Relaxed structures from a DFT study of cleavage through a sheet of Li on Rh sites in the (111) plane of Rh (Fm-3m); 4.0 Li per nm² or 1 per 4 primitive cells of the plane, neutral cell, cut between atomic planes 2.19 Å apart

They can include metastable forms, forms that only their symmetry keeps from distorting, and reference structures, such as a clean host or a free molecule. Many lattices were held, and may come from another functional. Learned potentials proposed many of the starting structures, and made any amorphous part.

A slab (1 Li and 27 Rh atoms), relaxed in r2SCAN with the first 4 atoms held:
28
Lattice="5.3743 0 0 2.6871 4.6543 0 0 0 25.7" pbc="T T F"
Rh 1.344 0.775 12.832
Rh 4.031 0.775 12.832
Rh 2.687 3.102 12.832
Rh 5.374 3.102 12.832
Rh 1.344 0.775 6.288
Rh 4.031 0.777 6.288
Rh 2.688 3.102 6.288
Rh 5.373 3.102 6.288
Rh 2.689 1.552 8.438
Rh 5.373 1.552 8.438
Rh 4.031 3.876 8.438
Rh 6.718 3.878 8.434
Rh 0.002 0.001 10.613
Rh 2.686 0.001 10.613
Rh 1.344 2.325 10.613
Rh 4.031 2.327 10.624
Rh 6.718 3.878 14.999
Rh 2.685 1.55 15.05
Rh 5.377 1.55 15.05
Rh 4.031 3.881 15.05
Rh 0.009 0.005 17.23
Rh 2.678 0.005 17.23
Rh 1.344 2.316 17.23
Rh 4.031 2.327 17.224
Rh 4.031 0.774 19.34
Rh 2.686 3.103 19.34
Rh 5.376 3.103 19.34
Li 1.344 0.775 19.609

A periodic cell of the crystal with a sheet of the guest (LiRh27), relaxed in r2SCAN:
{"group": "R-3m", "cell": {"a": 5.374, "c": 46.028}, "sites": [["Li", "3a", 0, 0, 0], ["Rh", "6c", 0, 0, 0.1428], ["Rh", "6c", 0, 0, 0.2865], ["Rh", "6c", 0, 0, 0.4288], ["Rh", "9e", 0, 0.5, 0], ["Rh", "18h", 0.0001, 0.5, 0.5717], ["Rh", "18h", 0.0003, 0.5001, 0.1428], ["Rh", "18h", 0.0008, 0.5004, 0.286]]}
